Relaxed surfaces of CaLaMgTaO6 (P21)

Miller indices refer to the conventional cell with roughly a = 5.5 Å, b = 5.6 Å, c = 7.9 Å, beta = 90.0°. A slab's termination, or an adsorbate's site, needn't be the most stable one. Unless it was free, the lattice is the bulk crystal's, which may come from another functional.

A (11-2) slab (8 Ca, 8 La, 8 Mg, 48 O and 8 Ta atoms), relaxed in r2SCAN+rVV10 with the first 32 atoms held:
80
Lattice="7.8775 0 0 0.1366 11.1237 0 0 0 27.2129" pbc="T T F"
O 4.964 4.902 11.736
La 4.919 7.523 12.081
La 0.919 7.568 12.125
Ta 3.101 10.506 12.136
Mg 6.974 4.836 12.239
Mg 7.04 10.464 12.175
O 5.019 10.954 12.203
Ca 5.193 2.198 12.284
Ta 3.038 4.794 12.28
O 1.172 9.957 12.277
Ca 1.166 2.227 12.38
O 1.12 4.863 12.69
O 3.27 3.136 13.216
O 7.275 0.979 13.391
O 6.719 6.564 13.359
O 3.481 8.903 13.388
O 2.687 0.422 13.827
O 6.459 3.635 13.795
O 3.432 5.955 13.822
O 6.796 9.277 13.908
O 1.087 7.686 14.521
Ta 6.966 2.167 14.921
La 1.043 10.308 14.866
La 4.919 10.352 14.911
Mg 3.027 2.124 14.961
O 1.006 2.615 14.988
Mg 3.097 7.62 15.024
O 5.036 1.617 15.062
Ca 1.316 4.982 15.069
Ta 7.039 7.578 15.065
Ca 5.167 5.012 15.165
O 5.121 7.648 15.476
O 7.04 6.436 8.019
O 6.786 3.669 8.419
O 2.986 5.882 8.389
O 6.862 9.535 8.438
O 0.961 1.821 8.951
La 0.955 5.13 9.048
La 4.996 5.116 9.175
Ta 6.988 7.855 9.239
Ta 7.027 2.17 9.54
Mg 3.023 7.603 9.474
O 1.075 8.034 9.497
O 4.972 1.857 9.562
O 5.037 7.456 9.584
Ca 1.028 10.411 9.642
Mg 2.9 2.13 9.667
Ca 5.323 10.519 9.783
O 7.069 0.422 10.477
O 2.655 3.84 10.525
O 3.326 9.439 10.48
O 7.356 6.133 10.63
O 2.471 0.877 11.046
O 7.246 3.122 11.112
O 6.749 8.797 11.085
O 2.833 6.541 11.198
O 7.27 0.489 16.044
O 7.294 5.902 15.969
O 3.364 3.819 16.101
O 2.876 9.288 16.114
O 2.765 0.879 16.604
O 6.668 3.161 16.653
O 2.794 6.493 16.724
O 7.292 8.617 16.727
O 5.081 10.337 17.445
Mg 7.046 4.817 17.546
Ta 3.147 4.758 17.679
Ca 4.863 7.744 17.653
Ca 1.391 7.94 17.658
Mg 7.093 10.499 17.673
O 5.064 5.41 17.814
La 4.936 1.794 17.855
O 1.157 4.62 17.884
La 1.037 1.856 17.971
O 1.154 10.308 17.961
Ta 3.093 10.356 17.962
O 6.934 1.121 18.725
O 3.208 8.65 18.805
O 3.409 3.363 18.862
O 3.119 0.619 19.167

A (100) slab (4 Ca, 4 La, 4 Mg, 24 O and 4 Ta atoms), relaxed in r2SCAN+rVV10:
40
Lattice="5.6139 0 0 0 7.8674 0 0 0 26.3087" pbc="T T F"
O 3.826 1.952 8.117
O 3.616 5.836 8.141
O 0.319 0.06 8.435
La 2.723 3.996 8.849
Ca 2.639 7.806 8.793
Mg 5.379 6.041 9.017
Ta 5.451 1.786 9.102
O 0.111 3.799 9.099
O 1.618 1.739 10.057
O 1.625 6.102 10.23
O 4.587 1.541 10.721
O 4.532 6.259 10.809
O 3.06 3.975 11.226
Mg 2.823 1.94 11.724
La 5.52 3.95 11.753
Ta 2.857 5.961 11.753
Ca 0.316 7.835 11.8
O 2.639 7.813 12.253
O 1.207 2.355 12.96
O 1.314 5.445 12.955
O 4.014 5.487 13.349
O 4.121 2.398 13.354
O 5.446 0.029 14.056
Ca 3.123 0.007 14.509
Ta 0.05 1.882 14.556
La 2.713 3.892 14.556
Mg 0.016 5.902 14.585
O 0.253 3.868 15.082
O 1.725 1.584 15.5
O 1.78 6.302 15.587
O 4.432 1.741 16.078
O 4.425 6.103 16.251
O 2.918 4.043 17.21
Ta 2.644 6.056 17.207
Mg 2.572 1.801 17.292
Ca 5.446 0.037 17.516
La 5.53 3.846 17.46
O 3.126 7.782 17.874
O 0.809 2.006 18.168
O 1.019 5.89 18.192

A (001) slab (4 Ca, 4 La, 4 Mg, 24 O and 4 Ta atoms), relaxed in r2SCAN+rVV10 with the first 14 atoms held:
40
Lattice="5.5262 0 0 0 5.6139 0 0 0 29.8096" pbc="T T F"
Mg 1.37 -0.001 12.173
Ta 4.135 2.808 12.231
O 2.547 1.679 12.473
O 3.049 4.43 12.5
Ca 4.064 0.251 14.117
O 4.661 2.616 14.066
Ca 1.426 3.058 14.071
O 0.83 5.423 14.122
O 2.442 1.623 15.687
O 2.943 4.486 15.715
Ta 1.356 0.001 15.957
Mg 4.121 2.806 16.015
O 5.311 1.157 16.417
O 0.209 4.037 16.445
O 2.626 1.392 8.01
O 2.759 4.221 7.979
Mg 4.091 2.732 8.218
Ta 1.477 5.543 8.273
O 5.473 1.244 8.532
O 0.047 4.141 8.52
La 1.321 2.665 10.069
La 4.224 5.448 10.106
O 1.77 5.585 10.143
O 3.692 2.875 10.232
O 5.3 1.239 11.714
O 0.169 3.973 11.738
O 1.786 0.103 17.982
La 1.302 2.587 18.03
La 4.162 5.39 18.023
O 3.692 2.902 18.077
O 5.196 1.181 19.685
O 0.188 3.922 19.699
Mg 1.394 0.039 20.123
Ta 4.067 2.812 20.115
O 2.431 1.789 20.278
O 3.101 4.501 20.323
Ca 4.378 0.218 21.804
Ca 1.243 3.214 21.782
O 4.547 2.593 21.957
O 0.93 5.355 22.065

A (011) slab (6 Ca, 6 La, 6 Mg, 36 O and 6 Ta atoms), relaxed in r2SCAN+rVV10 with the first 22 atoms held:
60
Lattice="5.5262 0 0 0.0177 9.665 0 0 0 29.296" pbc="T T F"
Mg 4.139 3.327 12.336
Mg 1.387 8.085 12.39
O 5.3 9.15 13.142
La 1.328 1.567 13.335
O 0.847 6.388 13.367
O 2.961 4.547 13.53
O 3.692 1.704 13.615
O 0.226 3.692 13.588
Ca 4.082 6.648 13.724
O 2.565 8.817 13.931
Ta 1.374 5.006 14.589
Ta 4.135 0.004 14.71
O 0.179 1.05 15.383
La 4.18 3.198 15.62
O 4.679 8.064 15.619
O 1.817 3.418 15.84
O 5.329 5.303 15.797
O 2.46 6.167 15.753
Ca 1.444 8.317 15.981
O 3.049 0.727 16.186
Mg 4.139 6.588 16.906
Mg 1.37 1.681 16.96
Mg 1.193 4.799 8.333
O 5.472 6.177 8.451
O 0.69 3.066 8.704
La 1.341 8.144 8.859
O 0.21 0.368 9.107
O 2.949 1.288 9.073
O 3.576 8.036 9.149
O 2.769 5.299 9.215
Ca 4.061 3.205 9.428
Ta 1.344 1.71 9.937
Ta 4.21 6.408 10.042
O 0.214 7.461 10.792
O 4.794 4.795 10.978
La 4.171 9.609 10.99
O 5.279 2.053 11.201
O 2.406 2.926 11.183
O 1.79 0.142 11.264
Ca 1.518 5.054 11.516
O 3.066 6.982 11.564
O 5.301 2.686 17.689
La 1.322 4.856 17.934
O 0.88 9.598 17.967
Ca 4.149 0.221 18.08
O 3.706 4.938 18.143
O 0.229 6.944 18.225
O 2.977 7.851 18.186
O 2.59 2.362 18.408
Ta 4.117 3.229 19.275
Ta 1.387 8.25 19.337
O 0.145 4.246 19.912
La 4.176 6.284 20.134
O 4.721 1.609 20.213
Ca 1.394 2.204 20.319
O 1.97 6.751 20.385
O 5.188 8.395 20.437
O 2.238 9.661 20.466
O 3.01 3.867 20.645
Mg 4.017 0.073 21.013

A (102) slab (8 Ca, 8 La, 8 Mg, 48 O and 8 Ta atoms), relaxed in r2SCAN+rVV10:
80
Lattice="5.6139 0 0 0 13.5809 0 0 0 29.9692" pbc="T T F"
Mg 0.194 2.014 8.372
O 1.975 1.538 8.634
O 5.4 3.744 9.014
O 4.477 1.077 9.286
La 2.412 10.273 9.479
O 1.338 12.463 9.481
Ca 3.11 3.353 9.635
O 0.213 9.734 9.638
Ta 2.83 0.072 9.677
O 3.877 12.07 10.021
O 1.15 6.012 10.387
O 4.017 5.596 10.53
Ta 0.002 4.555 10.774
O 2.962 8.474 10.755
La 5.378 7.923 10.915
Mg 5.566 11.405 10.918
Ca 0.171 1.28 11.296
O 1.553 3.368 11.307
O 2.539 0.662 11.392
O 4.426 3.088 11.631
O 1.729 10.674 11.869
O 4.442 10.245 12.305
La 2.582 5.8 12.402
O 5.42 12.911 12.361
Mg 2.778 2.322 12.623
Ta 2.819 9.19 12.643
O 0.088 5.327 12.74
Ca 3.093 12.364 12.752
O 1.19 8.019 12.866
O 3.929 7.64 13.182
O 1.12 1.553 13.598
O 4.027 1.218 13.842
O 2.862 3.908 13.928
Mg 5.597 6.918 14.147
La 5.396 3.482 14.152
Ca 0.24 10.304 14.169
Ta 5.597 13.566 14.188
O 2.589 9.852 14.449
O 1.617 12.567 14.572
O 4.46 12.14 14.865
O 1.653 6.148 15.105
O 4.424 5.721 15.397
O 5.396 8.436 15.52
La 2.589 1.225 15.817
Ta 2.79 4.722 15.781
Ca 3.047 7.984 15.8
Mg 2.79 11.37 15.822
O 0.055 0.799 16.041
O 1.22 3.489 16.127
O 3.927 3.154 16.371
O 1.123 10.648 16.787
O 3.997 10.269 17.103
Ca 0.286 5.923 17.217
O 2.895 12.961 17.229
Mg 5.585 2.385 17.346
Ta 0.012 9.098 17.326
O 2.613 5.377 17.608
La 5.389 12.488 17.567
O 1.635 8.043 17.664
O 4.536 7.614 18.1
O 1.619 1.619 18.338
O 5.346 4.045 18.577
O 4.36 1.339 18.662
Ca 2.978 3.427 18.673
Mg 2.759 6.883 19.052
La 2.571 10.365 19.054
Ta 2.809 0.152 19.196
O 0.155 9.814 19.214
O 1.21 12.692 19.439
O 3.957 12.276 19.583
O 1.07 6.218 19.948
Ca 0.303 1.354 20.334
Ta 0.023 4.635 20.292
O 3.02 8.554 20.331
O 4.145 5.825 20.488
La 5.219 8.015 20.49
O 1.67 3.63 20.683
O 2.593 0.963 20.955
O 4.782 3.169 21.335
Mg 3.001 2.693 21.597

A (012) slab (8 Ca, 8 La, 8 Mg, 48 O and 8 Ta atoms), relaxed in r2SCAN+rVV10 with the first 30 atoms held:
80
Lattice="5.5262 0 0 0.0177 13.7099 0 0 0 28.1958" pbc="T T F"
O 1.817 2.449 11.71
Ta 4.152 12.564 11.782
Ca 4.082 9.387 11.859
O 0.179 0.065 12.068
O 2.961 7.341 12.377
O 0.226 6.555 12.717
O 3.049 0.028 12.933
La 1.328 4.467 13.186
Ta 1.374 8.127 13.223
O 4.679 11.354 13.174
Mg 1.37 1.185 13.344
O 3.692 4.689 13.405
Ca 1.444 11.713 13.432
O 5.282 2.44 13.698
O 2.46 9.61 13.933
O 5.329 8.81 14.263
O 2.547 2.389 14.554
La 4.18 6.766 14.797
O 0.847 13.62 14.831
O 1.817 7.047 14.931
Mg 4.139 10.391 14.88
Ta 4.135 3.452 15.004
Ca 4.064 0.275 15.081
O 0.179 4.663 15.29
O 2.961 11.939 15.599
O 0.226 11.152 15.939
O 3.049 4.625 16.155
O 4.661 2.242 16.396
La 1.328 9.064 16.408
Ta 1.374 12.725 16.444
O 3.639 6.767 7.536
O 5.124 13.476 7.869
La 4.221 11.559 8.233
O 5.469 9.317 8.43
Mg 4.212 1.261 8.629
O 0.883 4.792 8.647
O 2.026 11.681 8.636
Ca 4.16 4.834 8.741
Ta 4.178 8.01 8.74
O 3.009 2.763 9.044
O 0.208 2.058 9.515
O 2.774 8.852 9.627
Ta 1.413 3.533 9.909
La 1.282 13.5 9.852
Mg 1.37 10.299 10.003
O 4.747 6.841 10.06
O 3.63 0.133 10.209
Ca 1.46 6.871 10.36
O 5.256 11.537 10.41
O 2.625 4.945 10.733
O 5.424 4.257 11.106
O 2.598 11.421 11.378
La 4.172 2.214 11.615
O 0.817 8.973 11.568
Mg 4.171 5.758 11.726
Ca 1.405 2.511 16.492
Mg 1.365 5.776 16.537
O 3.675 9.193 16.659
O 5.242 6.963 16.916
O 2.453 0.542 17.054
O 5.429 13.489 17.574
O 2.514 6.872 17.806
O 0.811 4.351 18.003
Ca 4.141 4.972 18.11
O 1.867 11.559 18.084
Mg 4.025 1.187 18.22
Ta 4.069 8.038 18.304
La 4.236 11.534 18.331
O 0.152 9.136 18.608
O 3.106 2.934 18.836
Ta 1.5 3.556 19.539
O 4.657 6.699 19.525
O 2.89 9.068 19.453
Mg 1.385 10.29 19.535
O 3.51 13.456 19.544
O 0.39 2.095 19.838
Ca 1.337 7.017 19.771
La 1.303 13.527 19.776
O 0.25 11.63 20.24
O 1.728 4.972 20.665

A (112) slab (8 Ca, 8 La, 8 Mg, 48 O and 8 Ta atoms), relaxed in r2SCAN+rVV10 with the first 32 atoms held:
80
Lattice="7.8775 0 0 -0.1117 11.1415 0 0 0 27.0569" pbc="T T F"
O 1.061 8.971 11.656
La 4.808 6.337 12.048
La 0.931 6.382 12.004
O 1.133 2.987 12.124
Ta 3.05 3.397 12.056
Mg 6.987 3.438 12.097
Ca 1.328 0.608 12.24
O 4.976 3.941 12.164
Ta 2.99 9.112 12.206
Mg 6.929 9.072 12.163
Ca 5.179 0.512 12.27
O 4.907 9.044 12.654
O 3.444 1.854 13.215
O 2.712 7.42 13.243
O 7.172 10.816 13.177
O 7.37 5.073 13.382
O 2.484 10.237 13.675
O 6.732 2.316 13.824
O 2.808 4.552 13.756
O 7.3 7.855 13.8
O 5.061 6.183 14.437
Ta 7.051 0.609 14.837
La 0.931 3.549 14.829
La 4.932 3.593 14.785
O 5.133 0.198 14.905
Mg 3.11 0.65 14.878
O 1.099 1.152 14.945
Mg 3.052 6.284 14.944
Ta 6.991 6.323 14.987
Ca 5.217 8.961 15.021
Ca 1.191 8.865 15.05
O 1.031 6.256 15.435
O 7.059 10.563 8.007
O 6.604 7.754 8.168
O 7.142 2.508 8.418
O 2.764 10.032 8.415
O 4.97 0.792 9.016
La 4.905 9.445 8.967
La 0.795 9.311 9.12
O 0.994 6.543 9.249
Ta 6.913 0.829 9.269
O 4.991 5.702 9.264
Ta 6.862 6.359 9.346
Mg 3.036 0.638 9.49
Mg 3.006 6.308 9.504
Ca 5.311 3.327 9.611
Ca 0.942 3.162 9.723
O 1.016 0.757 9.824
O 3.18 2.587 10.292
O 7.258 4.684 10.428
O 6.489 10.246 10.521
O 3.471 7.888 10.564
O 6.705 7.356 10.923
O 6.55 1.883 10.972
O 2.746 5.146 11.059
O 3.242 10.72 11.15
O 6.787 4.559 15.877
O 3.284 8.053 15.937
O 7.328 10.177 15.989
O 3.432 2.228 16.074
O 6.392 7.429 16.447
O 3.433 4.976 16.509
O 6.897 1.673 16.626
O 2.804 10.702 16.693
O 1.163 3.318 17.322
La 1.209 0.905 17.451
La 4.849 0.882 17.516
Mg 7.002 8.928 17.482
Ta 3.15 8.861 17.591
Mg 7.06 3.793 17.682
O 1.159 8.815 17.792
O 5.016 9.588 17.806
Ta 3.142 3.571 17.859
O 5.1 3.358 18.002
Ca 5.093 5.94 18.178
Ca 1.304 6.18 18.186
O 7.185 5.497 18.609
O 2.955 1.722 18.671
O 3.416 7.465 18.728
O 2.849 4.769 19.177

A (001) slab (4 Ca, 4 La, 4 Mg, 24 O and 4 Ta atoms), relaxed in r2SCAN+rVV10:
40
Lattice="5.5262 0 0 0 5.6139 0 0 0 31.3279" pbc="T T F"
O 0.817 5.509 7.788
Ca 4.207 0.192 8.197
O 2.693 1.441 9.4
O 2.984 4.383 9.406
Ta 1.42 5.548 9.538
Mg 4.094 2.803 9.893
O 5.384 1.225 10.008
O 0.128 4.117 10.155
O 1.808 0.103 11.654
La 1.309 2.591 11.669
La 4.174 5.46 11.741
O 3.667 2.908 11.816
O 5.294 1.257 13.296
O 0.19 3.962 13.325
Mg 1.375 0.011 13.717
Ta 4.144 2.832 13.822
O 2.57 1.685 14.054
O 3.066 4.451 14.081
O 4.673 2.628 15.648
Ca 1.438 3.08 15.622
Ca 4.053 0.273 15.706
O 0.818 5.435 15.68
O 2.424 1.644 17.247
O 2.921 4.492 17.274
Ta 1.347 0.025 17.506
Mg 4.116 2.818 17.611
O 5.3 1.155 18.003
O 0.196 4.064 18.032
O 1.824 0.101 19.512
La 1.317 2.653 19.587
O 3.683 2.91 19.674
La 4.182 5.398 19.658
O 5.362 1.31 21.173
O 0.107 4.032 21.32
Mg 1.397 5.61 21.435
Ta 4.071 2.741 21.79
O 2.507 1.576 21.922
O 2.798 4.248 21.928
Ca 1.284 2.999 23.131
O 4.674 2.702 23.54

A (100) slab (4 Ca, 4 La, 4 Mg, 24 O and 4 Ta atoms), relaxed in r2SCAN+rVV10:
40
Lattice="5.6139 0 0 0 7.8674 0 0 0 26.2892" pbc="T T F"
O 4.791 1.86 8.07
O 4.588 5.976 8.12
O 2.58 4.044 8.435
La 0.022 3.774 8.676
O 2.476 7.749 8.929
Ca 0.12 7.857 8.908
Mg 3.007 1.914 8.965
Ta 2.939 5.865 9.06
O 1.202 5.567 10.096
O 1.213 2.241 10.189
O 3.985 2.354 10.66
O 3.83 5.654 10.693
O 5.354 0.025 11.211
Ta 5.587 1.863 11.715
La 2.536 3.898 11.748
Mg 5.612 5.933 11.72
Ca 3.028 7.82 11.892
O 0.079 3.872 12.192
O 1.579 1.565 12.851
O 1.654 6.238 12.958
O 4.461 1.592 13.331
O 4.386 6.265 13.438
O 2.886 3.958 14.098
Ca 0.221 0.01 14.398
La 5.343 3.932 14.541
Mg 2.805 1.897 14.569
Ta 2.78 5.967 14.574
O 2.547 7.805 15.078
O 1.023 2.176 15.597
O 1.178 5.476 15.629
O 4.02 5.589 16.1
O 4.009 2.264 16.193
Ta 0.132 1.965 17.23
Mg 0.2 5.916 17.324
O 5.283 0.081 17.36
Ca 2.927 7.841 17.381
La 2.829 4.056 17.613
O 5.387 3.786 17.854
O 1.781 1.854 18.17
O 1.984 5.97 18.219

A (001) slab (6 Ca, 6 La, 6 Mg, 36 O and 6 Ta atoms), relaxed in r2SCAN+rVV10 with the first 26 atoms held:
60
Lattice="5.5262 0 0 0 5.6139 0 0 0 37.677" pbc="T T F"
Ca 4.064 0.251 14.117
O 4.661 2.616 14.066
Ca 1.426 3.058 14.071
O 0.83 5.423 14.122
O 2.442 1.623 15.687
O 2.943 4.486 15.715
Ta 1.356 0.001 15.957
Mg 4.121 2.806 16.015
O 5.311 1.157 16.417
O 0.209 4.037 16.445
O 1.799 0.097 17.976
La 1.311 2.597 18.028
La 4.162 5.404 18.028
O 3.674 2.904 18.079
O 5.264 1.23 19.61
O 0.162 3.964 19.638
Mg 1.352 -0.001 20.04
Ta 4.117 2.808 20.098
O 2.53 1.679 20.34
O 3.031 4.43 20.368
O 4.643 2.616 21.933
Ca 1.409 3.058 21.938
Ca 4.047 0.251 21.985
O 0.812 5.423 21.99
O 2.424 1.623 23.555
O 2.925 4.486 23.583
O 2.641 1.395 8.045
O 2.751 4.225 7.967
Mg 4.094 2.75 8.222
Ta 1.478 5.55 8.285
O 5.482 1.263 8.537
O 0.04 4.159 8.527
La 1.322 2.678 10.076
La 4.223 5.476 10.109
O 3.695 2.899 10.235
O 1.768 5.574 10.154
O 5.31 1.256 11.71
O 0.168 3.989 11.75
Mg 1.362 0.016 12.208
Ta 4.133 2.828 12.226
O 2.564 1.669 12.46
O 3.042 4.43 12.518
Ta 1.339 0.001 23.824
Mg 4.104 2.804 23.881
O 5.296 1.156 24.282
O 0.194 4.039 24.31
O 1.77 0.104 25.849
La 1.287 2.587 25.895
O 3.676 2.902 25.943
La 4.145 5.39 25.888
O 5.179 1.182 27.55
O 0.171 3.922 27.564
Mg 1.377 0.04 27.988
Ta 4.051 2.813 27.981
O 2.415 1.79 28.144
O 3.085 4.502 28.189
Ca 1.227 3.215 29.648
Ca 4.361 0.218 29.669
O 4.531 2.594 29.823
O 0.914 5.356 29.93

A (11-2) slab (12 Ca, 12 La, 12 Mg, 72 O and 12 Ta atoms), relaxed in r2SCAN+rVV10 with the first 47 atoms held:
120
Lattice="7.8775 0 0 0.1366 11.1237 0 0 0 32.7837" pbc="T T F"
O 7.275 0.979 13.391
O 6.719 6.564 13.359
O 3.481 8.903 13.388
O 2.687 0.422 13.827
O 6.459 3.635 13.795
O 3.432 5.955 13.822
O 6.796 9.277 13.908
O 1.087 7.686 14.521
Ta 6.966 2.167 14.921
La 1.043 10.308 14.866
La 4.919 10.352 14.911
Mg 3.027 2.124 14.961
O 1.006 2.615 14.988
Mg 3.097 7.62 15.024
O 5.036 1.617 15.062
Ca 1.316 4.982 15.069
Ta 7.039 7.578 15.065
Ca 5.167 5.012 15.165
O 5.121 7.648 15.476
O 7.271 5.92 16.001
O 2.842 9.348 16.144
O 7.345 0.563 16.173
O 3.398 3.763 16.176
O 6.688 3.206 16.612
O 2.583 6.419 16.58
O 7.433 8.739 16.608
O 2.783 0.938 16.694
O 5.088 10.47 17.307
La 0.906 2.013 17.696
La 4.907 1.968 17.651
Mg 7.028 4.908 17.746
Ta 3.089 4.951 17.707
O 1.16 4.401 17.848
O 5.007 5.399 17.774
Mg 7.098 10.404 17.81
Ca 5.317 7.766 17.854
Ta 3.162 10.363 17.85
Ca 1.29 7.796 17.951
O 1.244 10.432 18.261
O 3.394 8.705 18.787
O 6.707 1.008 18.929
O 3.468 3.347 18.959
O 7.399 6.547 18.962
O 3.419 0.4 19.393
O 2.811 5.99 19.398
O 6.584 9.203 19.365
O 6.784 3.722 19.479
O 7.004 6.473 8
O 6.843 3.685 8.445
O 3.001 5.947 8.364
O 6.847 9.577 8.436
O 0.963 1.758 8.973
La 0.973 5.187 9.007
La 5.021 5.154 9.118
Ta 6.981 7.897 9.219
Mg 3.03 7.646 9.483
O 1.064 8.038 9.474
O 4.984 1.888 9.586
Ta 7.046 2.179 9.572
O 5.043 7.496 9.604
Mg 2.889 2.145 9.701
Ca 1.014 10.446 9.666
Ca 5.311 10.555 9.802
O 3.296 9.493 10.447
O 7.045 0.437 10.519
O 2.628 3.895 10.469
O 7.352 6.144 10.616
O 2.497 0.928 11.117
O 7.275 3.118 11.146
O 6.777 8.815 11.083
O 2.83 6.585 11.201
O 4.968 4.918 11.616
La 0.86 7.539 12.105
La 4.993 7.546 12.095
Ta 3.076 10.489 12.142
Ta 3.057 4.832 12.213
Mg 6.976 4.86 12.205
Mg 7.04 10.473 12.233
O 5.009 10.906 12.221
Ca 5.197 2.163 12.275
O 1.166 9.981 12.258
Ca 1.187 2.28 12.483
O 1.139 4.848 12.694
O 3.306 3.155 13.162
O 1.064 2.177 20.237
Mg 3.09 2.068 20.52
La 1.119 4.831 20.517
La 4.892 4.879 20.546
Ta 7.075 7.713 20.532
Ta 6.969 2.07 20.609
O 5.123 7.227 20.597
Mg 3.132 7.665 20.553
O 1.108 8.175 20.575
Ca 1.44 10.527 20.627
Ca 5.295 10.594 20.615
O 5.066 1.995 20.859
O 7.265 0.348 21.495
O 7.28 6.014 21.6
O 3.495 9.388 21.64
O 2.982 3.725 21.679
O 2.866 6.431 22.163
O 2.806 0.928 22.257
O 6.788 8.687 22.268
O 7.08 3.001 22.362
Ca 4.789 2.165 23.098
Ca 1.316 2.332 23.095
O 5.026 4.846 23.091
Mg 7.158 10.399 23.069
Ta 3.283 10.325 23.213
O 1.112 4.685 23.342
Mg 7.046 4.917 23.261
O 1.283 10.196 23.414
O 5.178 10.969 23.39
Ta 3.048 4.763 23.544
La 5.07 7.354 23.471
La 1.19 7.445 23.607
O 3.127 3.053 24.344
O 7.076 6.657 24.321
O 3.492 8.895 24.393
O 3.065 6.164 24.755

A (100) slab (6 Ca, 6 La, 6 Mg, 36 O and 6 Ta atoms), relaxed in r2SCAN+rVV10 with the first 26 atoms held:
60
Lattice="5.6139 0 0 0 7.8674 0 0 0 31.8349" pbc="T T F"
O 2.616 7.829 12.307
O 1.23 5.504 12.923
O 1.157 2.311 12.963
O 3.964 5.531 13.346
O 4.037 2.338 13.386
O 5.423 0.014 14.002
Ta 0.001 1.847 14.532
La 2.597 3.918 14.492
Mg -0.001 5.931 14.537
Ca 3.058 7.828 14.598
O 0.097 3.866 14.98
O 1.623 1.575 15.618
O 1.679 6.228 15.716
O 4.486 1.602 16.119
O 4.43 6.255 16.217
O 2.904 3.964 16.855
Ca 0.251 0.002 17.237
Mg 2.806 1.899 17.297
La 5.404 3.912 17.343
Ta 2.808 5.983 17.302
O 2.616 7.816 17.833
O 1.23 5.492 18.449
O 1.157 2.299 18.489
O 4.037 2.326 18.912
O 3.964 5.519 18.872
O 5.423 0.001 19.528
O 3.794 1.98 8.125
O 3.584 5.84 8.131
O 0.271 0.077 8.43
Ca 2.602 7.818 8.759
La 2.693 4.015 8.883
Mg 5.346 6.054 9.01
Ta 5.418 1.803 9.111
O 0.083 3.815 9.13
O 1.588 1.726 10.061
O 1.607 6.15 10.219
O 4.552 1.561 10.731
O 4.488 6.259 10.794
O 2.999 3.983 11.275
Mg 2.786 1.925 11.742
La 5.45 3.953 11.788
Ta 2.823 6.004 11.757
Ca 0.292 7.836 11.774
La 2.643 3.877 20.047
Ta 0.016 1.826 20.078
Mg 5.593 5.905 20.093
Ca 3.099 7.862 20.061
O 0.192 3.847 20.56
O 1.681 1.571 21.041
O 1.745 6.269 21.104
O 4.414 1.68 21.616
O 4.395 6.104 21.774
O 2.89 4.015 22.705
Ta 2.611 6.027 22.724
Mg 2.539 1.776 22.824
La 5.5 3.815 22.952
Ca 5.409 0.012 23.076
O 3.078 7.753 23.405
O 0.777 1.99 23.704
O 0.988 5.85 23.71

A (001) slab (6 Ca, 6 La, 6 Mg, 36 O and 6 Ta atoms), relaxed in r2SCAN+rVV10 with the first 24 atoms held:
60
Lattice="5.5262 0 0 0 5.6139 0 0 0 39.1953" pbc="T T F"
O 4.661 2.616 15.636
Ca 1.426 3.058 15.641
Ca 4.064 0.251 15.687
O 0.83 5.423 15.692
O 2.442 1.623 17.257
O 2.943 4.486 17.285
Ta 1.356 0.001 17.527
Mg 4.121 2.806 17.585
O 5.311 1.157 17.987
O 0.209 4.037 18.015
O 1.799 0.097 19.546
La 1.311 2.597 19.598
O 3.674 2.904 19.649
La 4.162 5.404 19.598
O 5.264 1.23 21.18
O 0.162 3.964 21.208
Mg 1.352 -0.001 21.61
Ta 4.117 2.808 21.668
O 2.53 1.679 21.91
O 3.031 4.43 21.938
O 4.643 2.616 23.503
Ca 1.409 3.058 23.508
Ca 4.047 0.251 23.555
O 0.812 5.423 23.56
O 0.809 5.494 7.783
Ca 4.201 0.179 8.192
O 2.686 1.427 9.394
O 2.977 4.369 9.402
Ta 1.413 5.533 9.534
Mg 4.088 2.789 9.886
O 5.377 1.211 10.003
O 0.122 4.102 10.15
O 1.8 0.09 11.651
La 1.301 2.575 11.669
La 4.167 5.445 11.734
O 3.659 2.891 11.809
O 5.28 1.238 13.298
O 0.18 3.949 13.32
Mg 1.368 5.61 13.72
Ta 4.13 2.818 13.812
O 2.553 1.678 14.048
O 3.061 4.441 14.073
O 2.412 1.634 25.123
O 2.92 4.485 25.147
Ta 1.343 0.011 25.383
Mg 4.105 2.803 25.476
O 5.293 1.142 25.875
O 0.192 4.045 25.898
O 1.814 0.084 27.387
La 1.306 2.638 27.461
O 3.673 2.897 27.545
La 4.172 5.382 27.526
O 5.351 1.295 29.046
O 0.096 4.018 29.192
Mg 1.385 5.596 29.309
Ta 4.06 2.726 29.662
O 2.496 1.562 29.793
O 2.787 4.234 29.802
Ca 1.272 2.986 31.003
O 4.664 2.687 31.412
